Relaxed structures: amorphous W45B27Mo15N13

A learned potential made each cell by melting and quenching, and DFT then relaxed it at 0 K.

A cell of the glass, with its volume free (27 B, 15 Mo, 13 N and 45 W atoms), relaxed in r2SCAN:
100
Lattice="10.6723 0 0 0 10.6723 0 0 0 10.6723" pbc="T T T"
W 6.581 3.291 0.068
N 0.294 9.29 0.535
Mo 2.193 10.283 0.471
W 9.941 0.454 0.59
W 9.755 3.438 0.751
B 3.22 3.289 0.87
Mo 1.509 7.645 0.952
N 5.253 8.004 1.232
W 9.255 8.383 1.19
Mo 5.877 5.641 1.338
N 3.884 0.125 1.367
N 5.869 1.836 1.44
Mo 5.764 10.048 1.471
N 1.273 1.167 1.693
W 8.408 5.734 1.713
Mo 7.846 1.494 1.771
N 2.287 9.095 2.227
Mo 1.33 3.337 2.305
N 3.587 3.277 2.268
W 3.179 5.33 2.322
W 0.253 5.868 2.291
Mo 5.626 3.547 2.673
W 3.871 7.85 2.787
W 6.82 7.859 2.837
B 1.801 1.209 3.065
W 10.288 1.32 3.133
B 9.128 7.387 3.317
W 8.556 9.88 3.331
W 0.555 8.689 3.364
Mo 9.252 3.718 3.524
B 5.101 5.965 3.491
Mo 3.436 10.473 3.474
W 6.037 0.875 3.792
B 2.084 6.752 3.822
B 5.242 9.348 3.846
B 8.191 1.565 3.98
B 1.767 5.055 3.991
W 7.274 5.51 4.04
W 3.143 2.596 4.158
N 5.116 2.789 4.681
B 6.681 9.348 4.708
W 10.642 6.437 4.855
W 1.392 0.522 5.215
W 7.035 3.062 5.153
W 5.279 7.487 5.241
N 3.404 0.949 5.309
W 0.865 3.553 5.313
W 4.882 4.79 5.407
W 2.41 8.358 5.449
Mo 8.203 7.607 5.561
W 9.644 1.825 5.663
W 10.175 9.438 5.655
W 7.598 0.342 6.009
W 4.875 10.324 5.996
W 8.934 4.736 6.269
W 2.52 5.896 6.261
B 6.747 5.869 6.295
Mo 4.094 2.449 6.82
B 0.448 5.131 6.772
N 8.404 9.34 6.771
B 0.807 1.917 6.905
B 4.315 8.441 7.035
B 8.038 2.563 7.081
B 1.235 9.364 7.156
B 3.025 9.578 7.285
B 3.934 4.597 7.445
Mo 10.563 7.214 7.402
W 6.268 4.036 7.679
W 6.653 8.754 7.709
W 1.848 3.643 7.961
W 5.023 6.529 7.96
B 8.741 9.774 8.142
W 1.988 0.616 8.176
B 10.181 5.006 8.156
B 4.367 0.886 8.32
W 6.59 1.229 8.327
W 9.698 1.293 8.323
W 7.885 6.296 8.265
W 2.424 7.772 8.431
B 2.95 5.61 8.577
B 3.314 2.182 8.891
W 8.618 3.634 8.952
Mo 4.596 9.503 9.126
B 8.592 8.279 9.237
W 10.633 9.292 9.196
N 0.723 7.318 9.42
B 0.125 4.051 9.515
N 0.582 0.606 9.598
W 4.238 4.041 9.625
B 6.079 5.464 9.661
Mo 9.865 6.141 10.127
W 7.657 10.252 10.124
B 8.324 1.799 10.218
N 3.09 8.579 10.291
W 1.576 2.357 10.44
B 7.651 5.319 10.36
W 4.034 6.824 10.486
W 6.763 7.694 10.5
Mo 4.477 1.337 10.556
W 1.832 5.086 10.581

A cell of the glass, with its volume free (27 B, 15 Mo, 13 N and 45 W atoms), relaxed in r2SCAN:
100
Lattice="10.7181 0 0 0 10.7181 0 0 0 10.7181" pbc="T T T"
B 0.88 0.544 0.104
Mo 9.386 10.522 0.052
B 5.927 5.257 0.281
W 10.408 7.734 0.283
W 4.242 2.255 0.377
Mo 8.143 5.927 0.404
W 7.3 8.662 0.799
Mo 3.08 10.383 0.844
B 1.886 1.765 0.885
W 6.224 0.275 1.013
W 10.267 2.143 1.038
B 1.704 8.428 1.174
B 9.028 4.14 1.418
B 8.049 1.593 1.46
W 3.937 4.867 1.493
W 6.763 3.741 1.647
Mo 0.527 4.905 1.747
B 2.517 3.16 1.949
B 8.87 7.385 1.863
B 9.337 9.051 1.864
W 0.622 10.2 2.067
W 4.897 8.988 2.246
B 2.907 1.372 2.273
W 5.987 6.5 2.276
B 4.519 0.676 2.354
W 2.968 6.97 2.574
W 8.584 0.159 3.035
Mo 0.279 7.756 2.953
W 8.768 5.637 3.159
W 0.944 2.068 3.282
W 8.813 2.842 3.275
W 4.192 2.617 3.622
Mo 7.863 8.324 3.601
N 5.955 3.602 3.685
N 10.589 0.3 3.762
B 0.298 5.845 3.767
N 3.6 8.635 3.806
W 2.25 4.371 3.926
B 6.896 4.716 3.851
W 3.06 0.001 4.044
W 6.025 0.078 3.967
Mo 4.672 5.286 4.35
B 2.236 8.382 4.264
B 6.811 6.379 4.488
Mo 5.319 8.055 4.805
B 7.786 1.358 4.936
W 10.463 4.125 4.853
W 0.57 9.591 5.062
W 9.988 1.284 5.424
W 1.812 6.456 5.441
W 9.732 7.178 5.355
B 8.498 2.922 5.644
Mo 6.248 3.082 5.696
N 4.018 6.644 5.781
B 7.387 7.414 5.85
Mo 8.064 9.841 5.825
N 5.86 10.019 5.762
W 1.879 1.952 5.869
Mo 8.217 5.171 6.046
B 2.27 8.602 6.041
W 4.667 1.047 6.117
B 1.511 4.235 6.204
N 9.964 8.895 6.411
Mo 3.614 3.847 6.708
B 10.648 5.663 6.71
Mo 5.744 5.933 6.752
W 7.799 1.475 7.331
N 0.209 1.602 7.295
W 6.051 8.735 7.287
W 10.103 3.5 7.358
W 2.627 10.246 7.419
W 0.735 7.894 7.548
B 7.574 6.96 7.613
W 3.536 7.419 7.601
B 3.303 1.715 7.706
W 10.095 10.411 7.722
N 4.301 9.44 7.959
Mo 1.587 5.36 8.181
W 5.373 2.377 8.456
W 7.319 4.507 8.513
W 9.471 6.376 8.585
N 8.641 2.862 8.666
N 0.754 3.569 8.879
W 7.974 8.993 8.931
N 8.428 0.32 9
W 1.455 1.597 8.973
B 3.321 2.86 8.995
B 10.067 8.649 9.119
W 4.319 4.96 9.263
W 6.23 6.929 9.487
N 4.176 7.16 9.575
W 1.334 9.472 9.739
N 5.567 0.881 9.897
Mo 4.965 9.341 9.902
W 9.786 3.995 10.015
W 7.454 2.03 10.092
B 5.944 3.679 10.27
B 0.492 5.822 10.259
W 1.952 3.853 10.475
W 2.486 6.789 10.622

A cell of the glass, with its volume free (27 B, 15 Mo, 13 N and 45 W atoms), relaxed in r2SCAN:
100
Lattice="10.7273 0 0 0 10.7273 0 0 0 10.7273" pbc="T T T"
Mo 9.854 8.606 0.261
N 1.79 5.052 0.524
W 10.278 0.729 0.742
W 7.392 10.653 0.736
W 3.889 2.331 0.836
N 7.621 4.279 0.789
B 1.788 0.829 1.066
N 8.524 1.716 1.125
W 1.186 3.104 1.106
B 4.872 4.429 1.107
W 6.937 7.851 1.219
B 1.32 7.856 1.302
N 5.68 9.498 1.348
W 0.13 5.858 1.455
W 3.748 8.287 1.45
B 3.057 10.532 1.609
W 6.831 2.68 1.714
B 8.992 7.16 1.856
W 3.053 5.64 2.017
W 5.054 0.564 2.306
W 1.033 9.778 2.332
B 8.681 1.107 2.437
B 2.842 3.483 2.461
W 8.43 5.034 2.46
B 10.513 7.845 2.471
B 10.435 4.02 2.584
Mo 8.841 9.389 2.66
B 0.118 2.299 2.76
W 5.581 6.088 2.752
W 2.378 1.493 3.238
Mo 4.653 3.434 3.406
W 1.701 7.322 3.615
B 4.029 7.537 3.648
Mo 5.886 9.129 3.565
W 10.224 0.572 3.932
W 7.141 0.868 3.977
W 7.814 7.181 3.957
W 3.189 9.816 3.963
W 1.548 4.133 4.094
B 10.582 8.739 4.145
W 9.528 3.161 4.335
B 4.554 1.072 4.411
Mo 7.109 3.563 4.391
B 5.472 7.217 4.666
B 8.647 5.339 4.781
N 1.823 2.261 4.992
Mo 3.653 5.664 5.017
N 1.268 5.932 5.02
B 5.616 2.194 5.25
W 8.587 9.438 5.297
B 5.103 3.846 5.666
W 6.423 5.59 5.708
W 10.519 7.147 5.81
W 3.943 8.287 5.919
W 3.523 2.491 6.05
N 2.388 9.649 6.02
W 0.446 10.194 6.181
Mo 5.768 0.253 6.335
W 8.585 1.21 6.326
Mo 0.377 2.421 6.337
B 8.393 6.6 6.272
W 6.637 8.135 6.456
W 8.994 4.376 6.694
Mo 1.763 4.999 6.957
B 3.239 6.644 7.105
Mo 6.653 3.058 7.239
B 7.557 10.062 7.223
N 10.593 5.416 7.389
B 5.019 9.218 7.513
Mo 1.472 8.145 7.588
W 4.514 4.756 7.692
W 3.056 10.507 7.758
B 2.664 3.219 8.022
B 8.844 2.58 8.146
W 9.456 9.446 8.062
W 7.069 5.996 8.261
W 9.593 6.84 8.382
B 5.246 10.585 8.451
W 10.497 1.031 8.567
W 4.565 1.981 8.667
W 10.673 3.797 8.797
B 8.159 4.023 8.828
B 3.15 6.142 8.757
Mo 7.314 0.82 8.876
Mo 3.851 8.224 9.045
Mo 6.626 8.804 9.074
N 0.342 8.409 9.27
W 2.075 1.583 9.648
N 9.109 10.591 9.883
W 6.131 3.779 10.018
Mo 3.166 4.296 9.97
N 10.475 5.606 9.982
W 1.575 6.821 10.114
N 6.842 6.961 10.101
N 0.132 2.37 10.236
W 1.835 9.559 10.378
W 4.941 6.338 10.508
W 4.601 10.459 10.487
W 8.521 5.784 10.586
B 5.901 1.594 10.683

A cell of the glass, with its volume free (27 B, 15 Mo, 13 N and 45 W atoms), relaxed in r2SCAN:
100
Lattice="10.6856 0 0 0 10.6856 0 0 0 10.6856" pbc="T T T"
N 5.19 1.626 0.002
B 6.058 6.703 0.008
N 8.345 5.343 0.133
W 10.426 5.515 0.107
Mo 2.681 8.297 0.339
W 8.543 1.913 0.43
Mo 3.982 3.236 0.399
B 10.32 7.79 0.42
W 0.777 0.545 0.505
N 7.252 9.241 0.488
W 3.745 0.251 0.623
W 6.472 4.492 0.57
W 8.112 7.326 0.743
W 4.147 6.038 0.93
W 5.427 8.623 1.224
W 0.028 3.078 1.694
W 6.085 1.898 1.909
N 2.261 0.497 1.996
B 9.617 0.729 2.035
W 8.653 4.738 2.102
W 2.076 5.102 2.126
B 9.969 6.941 2.065
W 10.43 9.154 2.196
Mo 7.59 10.346 2.218
B 2.647 7.277 2.263
B 0.03 5.419 2.365
W 6.257 6.256 2.633
B 5.16 10.497 2.58
B 6.741 3.877 2.854
W 2.831 9.4 2.896
W 4.439 3.978 3.014
B 2.032 3.144 3.074
W 3.665 1.459 3.195
W 0.799 1.035 3.315
W 8.482 2.303 3.644
Mo 8.295 7.686 3.557
B 9.67 5.959 3.748
W 0.973 7.092 3.771
W 3.951 6.694 3.929
Mo 5.539 8.793 4.078
W 0.08 4.043 4.198
B 0.897 9.474 4.237
N 7.508 9.479 4.172
B 6.149 3.083 4.353
W 9.368 10.396 4.364
Mo 6.279 0.76 4.558
B 1.923 2.355 4.635
W 7.817 4.936 4.637
B 6.265 6.643 4.9
W 2.525 4.598 5.011
B 4.199 10.557 4.981
N 2.312 6.602 5.236
Mo 2.801 8.656 5.501
W 4.22 2.316 5.645
Mo 2.183 0.376 5.724
B 9.278 3.498 5.679
W 10.449 1.732 5.923
W 5.094 4.844 5.874
Mo 9.799 6.398 5.94
B 8.047 0.973 5.998
B 1.884 2.749 6.245
W 7.415 9.416 6.243
W 10.566 8.842 6.263
W 7.229 3.013 6.486
W 5.163 7.611 6.643
B 9.344 10.65 6.709
B 8.898 4.538 6.993
W 7.3 6.113 7.101
W 0.493 4.432 7.182
B 8.616 7.908 7.18
Mo 5.654 0.679 7.347
W 2.827 6.178 7.254
N 0.639 6.575 7.349
N 3.426 8.198 7.429
N 5.836 9.339 7.539
N 6.124 4.347 7.601
B 1.111 2.126 7.657
W 3.111 3.656 7.771
N 4.418 2.106 7.925
B 8.95 9.433 8.067
W 1.625 8.443 8.21
W 0.262 0.11 8.405
Mo 8.18 0.953 8.369
W 9.869 7.439 8.841
Mo 5.137 5.589 8.872
Mo 6.858 8.021 8.881
Mo 2.738 1.304 9.024
Mo 4.291 9.44 9.01
W 6.006 2.872 9.144
W 8.594 4.186 9.12
N 9.321 2.354 9.237
N 2.511 3.316 9.723
W 0.46 2.964 9.793
W 2.289 5.4 9.803
B 2.122 10.044 9.757
B 4.691 7.56 10.04
B 0.995 7.222 10.134
W 6.461 0.181 10.217
B 0.597 9.066 10.19
W 9.136 9.792 10.444

A cell of the glass, with its volume free (27 B, 15 Mo, 13 N and 45 W atoms), relaxed in r2SCAN:
100
Lattice="10.6975 0 0 0 10.6975 0 0 0 10.6975" pbc="T T T"
N 8.318 3.622 0.034
W 4.964 6.643 0.097
B 0.627 7.146 0.125
Mo 2.403 5.745 0.382
W 5.628 0.312 0.478
N 0.896 1.842 0.555
B 5.602 8.698 0.757
N 1.522 9.986 0.774
W 10.082 3.223 0.883
W 7.332 5.297 0.888
W 9.062 7.762 0.856
Mo 8.657 0.212 0.983
N 2.849 3.856 0.997
B 6.837 7.497 1.15
W 7.176 2.482 1.318
B 3.386 7.648 1.464
W 1.21 8.276 1.922
W 2.419 2.107 1.972
Mo 10.312 5.795 2.019
Mo 0.291 0.294 2.114
Mo 3.992 9.797 2.143
B 4.893 1.963 2.171
B 9.223 1.992 2.329
Mo 4.462 4.311 2.328
W 6.921 9.39 2.354
B 2.714 6.447 2.537
W 5.165 7.046 2.707
W 1.766 4.47 2.808
B 5.906 0.653 2.909
B 6.497 4.917 3.028
B 3.102 7.999 3.322
W 8.577 4.015 3.362
W 7.739 6.804 3.35
W 9.602 8.795 3.6
W 8.14 0.804 3.686
B 1.601 0.971 3.879
W 0.043 2.528 3.91
W 6.212 2.774 3.947
W 3.884 1.052 4.08
B 2.371 2.711 4.176
Mo 1.063 6.788 4.192
B 10.422 4.968 4.329
B 5.26 4.718 4.525
B 9.616 6.65 4.543
W 4.805 9.113 4.55
B 7.168 9.177 4.585
W 2.039 9.578 4.599
B 7.002 4.949 4.688
W 3.53 6.074 4.682
W 10.477 0.165 5.2
B 9.888 3.791 5.544
W 5.873 6.78 5.487
W 1.507 4.264 5.61
B 8.252 10.139 5.594
Mo 6.045 0.839 5.714
W 4.105 3.095 5.911
W 8.257 7.714 6.013
W 1.89 1.56 6.104
W 8.63 1.916 6.14
W 0.161 8.272 6.137
B 3.507 10.466 6.098
B 1.73 6.515 6.388
W 6.516 4.056 6.605
W 10.096 5.749 6.636
W 3.527 8.314 6.994
Mo 6.407 9.311 6.997
N 5.415 2.163 7.181
W 3.637 5.506 7.193
N 8.066 5.985 7.24
B 10.525 1.125 7.304
Mo 1.498 10.099 7.623
N 7.938 2.986 7.747
Mo 10.603 3.308 7.73
B 1.338 5.168 7.701
W 9.099 10.134 7.69
W 4.137 0.681 8.01
W 6.142 6.556 8.074
B 1.25 1.594 8.218
N 10.677 8.733 8.199
Mo 2.544 3.353 8.312
W 6.853 1.169 8.39
W 1.396 7.22 8.534
W 9.025 7.446 8.612
Mo 8.073 4.597 8.949
B 3.745 6.959 8.948
B 4.344 5.204 9.225
W 5.116 8.914 9.181
N 8.407 0.437 9.503
N 3.583 2.17 9.467
Mo 10.311 1.228 9.657
B 6.015 5.02 9.739
W 10.686 5.304 9.661
W 7.536 9.289 9.914
N 4.026 10.418 9.901
W 2.274 0.743 10.095
N 6.173 2.085 10.184
N 8.835 6.124 10.203
W 0.063 9.317 10.159
Mo 2.684 8.711 10.277
W 4.708 3.429 10.591

A cell of the glass, with its volume free (27 B, 15 Mo, 13 N and 45 W atoms), relaxed in r2SCAN:
100
Lattice="10.6851 0 0 0 10.6851 0 0 0 10.6851" pbc="T T T"
B 4.162 10.345 0.012
W 4.677 1.849 0.116
W 7.358 2.56 0.331
B 9.589 3.276 0.347
Mo 3.7 4.64 0.302
W 0.543 4.926 0.391
B 6.05 7.782 0.383
B 8.276 0.289 0.624
B 9.073 6.416 0.82
W 8.467 8.629 1.041
B 5.657 3.731 1.105
Mo 6.702 5.75 1.095
W 2.415 0.155 1.35
B 1.872 8.513 1.301
W 4.137 8.485 1.293
B 4.934 10.663 1.578
B 9.038 2.031 1.669
W 0.59 2.729 2.011
W 0.021 7.477 2.052
W 9.965 10.539 2.13
Mo 9.096 4.611 2.154
W 2.407 6.283 2.268
N 3.153 4.453 2.388
B 5.354 1.412 2.461
W 3.434 2.514 2.532
B 8.471 6.823 2.472
B 0.517 5.074 2.643
Mo 6.47 8.221 2.644
W 7.223 0.213 2.703
W 4.971 5.06 2.94
Mo 7.133 2.908 2.97
W 2.352 8.689 3.436
B 0.296 9.325 3.613
Mo 4.395 10.347 3.714
W 1.547 0.76 3.848
Mo 9.356 1.912 3.888
N 0.589 2.6 4.092
N 8.648 4.093 4.213
W 7.33 5.82 4.164
W 4.625 7.361 4.177
W 8.974 8.599 4.247
N 6.014 4.058 4.304
W 1.885 4.258 4.277
B 0.468 7.749 4.31
B 10.109 10.585 4.42
Mo 10.022 5.82 4.498
W 5.317 1.99 4.735
B 3.11 2.4 4.716
N 6.834 7.792 4.719
N 3.728 5.44 4.781
B 7.506 1.306 4.962
N 2.662 10.1 4.976
W 6.64 9.817 5.158
W 2.222 6.734 5.301
B 0.001 7.337 5.944
W 0.831 9.5 5.908
W 5.21 4.975 5.969
W 0.261 2.22 6.091
B 2.516 3.064 6.21
Mo 8.666 3.35 6.175
B 5.033 0.212 6.29
W 9.026 0.214 6.376
W 2.832 0.889 6.409
W 3.862 8.864 6.418
N 5.272 3.13 6.557
Mo 6.076 7.378 6.644
W 1.424 4.823 6.993
W 8.889 8.209 6.969
W 6.511 1.683 7.109
W 9.615 5.76 7.354
B 1.799 2.633 7.821
Mo 1.445 7.569 7.813
N 5.916 5.753 7.852
W 6.604 9.813 7.901
N 8.538 4.133 8.023
B 10.582 9.209 8.013
B 2.49 9.748 8.021
N 8.011 0.797 8.113
W 3.851 3.312 8.132
Mo 0.766 0.585 8.23
W 3.845 5.992 8.246
B 9.319 1.355 8.454
W 4.416 0.459 8.553
W 10.45 3.282 8.697
B 0.626 5.679 8.944
N 5.752 2.451 9.038
W 4.181 8.579 9.142
W 7.044 7.243 9.177
B 2.021 4.599 9.266
W 8.924 9.891 9.347
Mo 5.947 4.499 9.509
Mo 9.983 7.395 9.656
W 8.602 4.919 9.872
W 1.192 9.278 10.001
N 1.495 0.614 10.203
W 2.073 2.518 10.328
B 4.846 6.634 10.338
Mo 2.235 6.892 10.363
W 10.254 1.231 10.557
W 6.381 9.949 10.633
